Relaxed structures: R-3m KLuS2(10-14) on I-42d CuAlSe2(110)

4 cells of KLuS2(10-14) on 3 of CuAlSe2(110), with [1-210] along [1-10]; the film is strained by +0.4% and −3.4% in the plane and +0.9% along its normal. The learned potential PET-MAD placed the film on the substrate, for up to three pairs of terminations. DFT then relaxed up to 6 Å on each side of the interface, with the rest of the substrate held and the rest of the film rigid, and the same atoms of each slab alone.

The interface (36 Al, 36 Cu, 28 K, 28 Lu, 56 S and 72 Se atoms), relaxed in r2SCAN+rVV10:
256
Lattice="4.59 6.4109 0 -15.7264 6.4109 0 0 0 56" pbc="T T F"
Se -3.34 2.434 6.741
Se -12.294 8.845 6.741
Se -5.522 8.845 6.741
Se -7.859 5.699 7.137
Se -1.087 5.699 7.137
Se -10.041 12.11 7.137
Cu -8.258 3.404 7.748
Cu -1.486 3.404 7.748
Cu -10.44 9.815 7.748
Al -12.653 6.84 7.781
Al -5.881 6.84 7.781
Al 0.891 6.84 7.781
Cu -4.232 2.913 8.884
Cu -13.186 9.324 8.884
Cu -6.414 9.324 8.884
Se 0.108 2.388 9.145
Se -11.206 5.476 9.074
Se -4.434 5.477 9.074
Se 2.338 5.477 9.074
Al -9 6.397 9.089
Al -2.228 6.397 9.089
Al 4.545 6.397 9.089
Se -8.847 8.799 9.145
Se -2.075 8.799 9.145
Cu -12.331 6.386 10.997
Cu -5.559 6.386 10.997
Cu 1.213 6.386 10.997
Se -3.317 2.397 11.078
Al -7.829 3.22 11.055
Al -1.056 3.22 11.055
Se -7.846 5.612 11.07
Se -1.074 5.612 11.07
Se -12.271 8.808 11.078
Se -5.499 8.808 11.078
Al -10.011 9.631 11.055
Se -10.028 12.023 11.07
Cu 0 0 13.033
Se 0.033 2.411 13.025
Al -4.477 3.205 13.033
Al 2.295 3.206 13.033
Se -11.226 5.603 13.041
Se -4.454 5.603 13.041
Se 2.318 5.603 13.041
Cu -8.954 6.411 13.033
Cu -2.182 6.411 13.033
Se -8.921 8.822 13.025
Se -2.149 8.822 13.025
Al -6.659 9.616 13.033
Se -3.362 2.397 14.996
Cu -7.863 3.205 15.004
Cu -1.091 3.206 15.004
Se -7.83 5.616 15.012
Se -1.058 5.616 15.012
Al -12.34 6.411 15.004
Al -5.568 6.411 15.004
Al 1.204 6.411 15.004
Se -12.317 8.809 14.996
Se -5.545 8.809 14.996
Cu -10.045 9.616 15.004
Se -10.012 12.027 15.012
Al 0 0 16.976
Se 0.023 2.397 16.983
Cu -4.477 3.205 16.976
Cu 2.295 3.206 16.976
Se -11.216 5.616 16.967
Se -4.444 5.616 16.967
Se 2.328 5.616 16.967
Al -8.954 6.411 16.976
Al -2.182 6.411 16.976
Se -8.931 8.809 16.983
Se -2.159 8.809 16.983
Cu -6.659 9.616 16.976
Al -7.863 3.205 18.947
Al -1.091 3.206 18.947
Se -7.84 5.603 18.939
Se -1.068 5.603 18.939
Cu -12.34 6.411 18.947
Cu -5.568 6.411 18.947
Cu 1.204 6.411 18.947
Al -10.045 9.616 18.947
Se -10.022 12.014 18.939
Se -3.353 2.411 18.955
Se -12.307 8.822 18.955
Se -5.535 8.822 18.955
Cu 0 0 20.918
Se 0.033 2.411 20.91
Al -4.477 3.205 20.918
Al 2.295 3.206 20.918
Se -11.226 5.603 20.926
Se -4.454 5.603 20.926
Se 2.318 5.603 20.926
Cu -8.954 6.411 20.918
Cu -2.182 6.411 20.918
Se -8.921 8.822 20.91
Se -2.149 8.822 20.91
Al -6.659 9.616 20.918
Se -3.362 2.397 22.881
Cu -7.863 3.205 22.889
Cu -1.091 3.206 22.889
Se -7.83 5.616 22.897
Se -1.058 5.616 22.897
Al -12.34 6.411 22.889
Al -5.568 6.411 22.889
Al 1.204 6.411 22.889
Se -12.317 8.809 22.881
Se -5.545 8.809 22.881
Cu -10.045 9.616 22.889
Se -10.012 12.027 22.897
Se -4.308 5.481 24.749
Cu 2.213 3.248 24.842
Se -11.177 5.603 24.766
Al -8.961 6.459 24.78
Se -2.025 8.745 24.814
Se -8.928 8.83 24.782
Al -0.037 0.025 24.872
Se 2.264 5.664 24.928
Cu -6.692 9.636 24.852
Se -0.075 2.437 24.954
Al -2.073 6.34 24.984
Cu -4.314 3.058 25.122
Cu -5.524 6.326 26.532
Al -7.864 3.246 26.617
Se -7.774 5.611 26.623
Se -5.442 8.714 26.626
Se -12.324 8.656 26.693
Al -10.157 9.589 26.695
Cu -12.292 6.197 26.805
Se -10.009 11.967 26.779
Al -1.071 3.159 27.058
Se -1.121 5.602 27.145
Cu 1.213 6.347 27.081
Se -3.385 2.414 27.317
Al -6.954 10.098 27.733
Cu -9.199 6.652 28.123
Se -8.839 8.924 28.549
Se -4.871 5.921 28.749
Se -2.412 8.98 28.7
Se 0.283 2.168 28.816
Se 2.632 5.388 28.845
Se -11.156 5.667 28.794
Al -13.169 9.448 28.798
Al -4.88 3.617 28.99
Cu -2.629 6.6 29.146
Cu -10.749 12.447 29.123
S -12.119 8.624 30.638
K 0.431 6.843 30.689
K -1.797 3.775 30.943
S -9.681 11.764 31.03
S -4.822 3.411 31.261
S -2.551 6.687 31.455
Lu -5.177 6.168 31.572
Lu -14.571 7.906 31.623
K -8.721 8.593 31.57
Lu -2.952 9.311 31.617
Lu -12.222 11.215 31.552
K -11.017 5.39 31.73
S -5.536 8.784 31.749
S -7.798 5.554 31.761
S -1.386 0.965 31.95
S 0.97 4.121 31.966
S -5.16 6.084 34.24
S -14.181 7.705 34.203
S -2.863 9.3 34.243
S -11.901 10.905 34.186
K -4.353 3.084 34.379
K -8.889 11.17 34.44
Lu -1.12 0.759 34.545
Lu 1.19 3.976 34.531
Lu -7.763 5.537 34.462
K -2.069 6.304 34.451
Lu -5.48 8.732 34.484
K -11.165 7.972 34.561
S -10.391 4.983 34.71
S -8.1 8.195 34.682
S -1.382 3.38 34.769
S 0.913 6.591 34.775
S -0.987 0.666 37.186
S 1.308 3.872 37.186
S -7.703 5.474 37.186
S -5.408 8.68 37.186
Lu -1.309 3.337 37.406
Lu -10.32 4.94 37.406
K -4.666 5.74 37.405
Lu 0.986 6.543 37.406
K -13.677 7.343 37.405
Lu -8.025 8.145 37.406
K -2.372 8.945 37.405
K -11.382 10.548 37.405
S -3.924 2.801 37.627
S -1.629 6.007 37.627
S -10.64 7.609 37.627
S -8.345 10.815 37.627
S -1.256 3.283 40.097
S -10.267 4.886 40.097
S 1.039 6.489 40.097
S -7.972 8.091 40.097
K -0.515 0.343 40.316
Lu -3.873 2.748 40.316
K 1.78 3.548 40.316
K -7.23 5.151 40.316
Lu -1.578 5.954 40.316
Lu -10.589 7.556 40.316
K -4.935 8.357 40.316
Lu -8.294 10.762 40.316
S -4.193 5.418 40.538
S -13.204 7.021 40.538
S -1.898 8.623 40.538
S -10.909 10.226 40.538
S -3.82 2.694 43.007
S -1.525 5.9 43.007
S -10.536 7.503 43.007
S -8.24 10.708 43.007
K -0.783 2.96 43.226
K -9.794 4.562 43.226
Lu -4.142 5.365 43.227
K 1.512 6.165 43.226
Lu -13.153 6.968 43.227
K -7.499 7.768 43.226
Lu -1.847 8.57 43.227
Lu -10.858 10.173 43.227
S -0.041 0.021 43.448
S 2.254 3.227 43.448
S -6.757 4.829 43.448
S -4.462 8.035 43.448
S -4.083 5.33 45.94
S -13.094 6.932 45.94
S -1.788 8.535 45.94
S -10.799 10.138 45.94
Lu -6.68 4.763 46.146
Lu -4.385 7.968 46.146
Lu -13.395 9.571 46.146
Lu -11.1 12.776 46.146
K -3.369 2.395 46.161
S -0.316 2.634 46.239
S -9.327 4.237 46.239
K -1.074 5.6 46.161
S 1.979 5.84 46.239
K -10.084 7.203 46.161
S -7.032 7.442 46.239
K -7.789 10.408 46.161
Lu -0.376 2.674 48.814
S 2.282 3.198 48.836
Lu -9.386 4.277 48.814
S -6.728 4.801 48.836
Lu 1.919 5.88 48.814
S 4.577 6.404 48.836
Lu -7.091 7.482 48.814
S -4.433 8.007 48.836
S -2.869 2.036 49.26
K -3.663 5.032 49.277
S -0.574 5.242 49.26
K -12.674 6.635 49.277
S -9.584 6.844 49.26
K -1.368 8.237 49.277
K -10.379 9.84 49.277
S -7.289 10.05 49.26

The strained slab of R-3m KLuS2(10-14) alone (28 K, 28 Lu and 56 S atoms), relaxed in r2SCAN+rVV10:
112
Lattice="4.59 6.4109 0 -15.7264 6.4109 0 0 0 32" pbc="T T F"
K -1.803 3.685 7.025
K -10.815 5.289 7.039
K 0.491 6.89 7.021
K -8.52 8.492 7.016
S -4.908 3.482 7.053
S -2.613 6.688 7.053
S -11.624 8.291 7.054
S -9.329 11.496 7.053
S -1.032 0.707 7.492
S 1.263 3.913 7.492
S -7.747 5.515 7.492
Lu -5.109 6.05 7.513
Lu -14.12 7.653 7.513
S -5.453 8.72 7.492
Lu -2.814 9.256 7.513
Lu -11.825 10.859 7.513
S -5.15 6.079 10.074
S -14.161 7.682 10.073
S -2.856 9.285 10.074
S -11.866 10.888 10.074
Lu -1.075 0.737 10.187
K -4.381 3.105 10.167
Lu 1.22 3.943 10.187
Lu -7.79 5.545 10.187
K -2.086 6.311 10.167
K -11.098 7.913 10.168
Lu -5.496 8.75 10.187
K -8.801 11.118 10.164
S -1.363 3.368 10.389
S -10.374 4.971 10.389
S 0.932 6.573 10.389
S -8.079 8.176 10.389
S -0.992 0.668 12.877
S 1.303 3.873 12.877
S -7.708 5.476 12.877
S -5.413 8.681 12.877
Lu -1.315 3.339 13.096
Lu -10.325 4.941 13.096
K -4.672 5.741 13.096
Lu 0.98 6.544 13.096
K -13.682 7.344 13.096
Lu -8.03 8.147 13.096
K -2.377 8.947 13.096
K -11.387 10.549 13.096
S -3.929 2.803 13.318
S -1.634 6.008 13.318
S -10.645 7.611 13.318
S -8.35 10.816 13.318
S -1.261 3.284 15.787
S -10.272 4.887 15.787
S 1.034 6.49 15.787
S -7.977 8.093 15.787
K -0.52 0.344 16.006
Lu -3.878 2.75 16.007
K 1.775 3.55 16.006
K -7.235 5.152 16.006
Lu -1.583 5.955 16.007
Lu -10.594 7.558 16.007
K -4.94 8.358 16.006
Lu -8.299 10.763 16.007
S -4.198 5.42 16.228
S -13.209 7.022 16.228
S -1.903 8.625 16.228
S -10.914 10.228 16.228
S -3.825 2.696 18.698
S -1.53 5.901 18.698
S -10.541 7.504 18.698
S -8.246 10.709 18.698
K -0.789 2.961 18.917
K -9.799 4.564 18.917
Lu -4.147 5.367 18.918
K 1.506 6.167 18.917
Lu -13.158 6.969 18.918
K -7.504 7.769 18.917
Lu -1.852 8.572 18.918
Lu -10.863 10.175 18.918
S -0.046 0.023 19.139
S 2.249 3.228 19.139
S -6.762 4.831 19.139
S -4.467 8.036 19.139
S -4.088 5.331 21.63
S -13.099 6.934 21.63
S -1.793 8.536 21.63
S -10.804 10.139 21.63
Lu -6.685 4.764 21.837
Lu -4.39 7.97 21.837
Lu -13.4 9.572 21.837
Lu -11.105 12.778 21.837
K -3.374 2.396 21.852
S -0.322 2.635 21.929
S -9.332 4.238 21.929
K -1.079 5.602 21.852
S 1.973 5.841 21.929
K -10.089 7.204 21.852
S -7.037 7.444 21.929
K -7.794 10.41 21.852
Lu -0.381 2.676 24.505
S 2.277 3.2 24.526
Lu -9.392 4.278 24.505
S -6.734 4.803 24.526
Lu 1.914 5.881 24.505
S 4.572 6.405 24.526
Lu -7.096 7.484 24.505
S -4.439 8.008 24.526
S -2.874 2.038 24.95
K -3.668 5.033 24.967
S -0.579 5.243 24.95
K -12.679 6.636 24.967
S -9.589 6.846 24.95
K -1.373 8.239 24.967
K -10.384 9.842 24.967
S -7.294 10.051 24.95
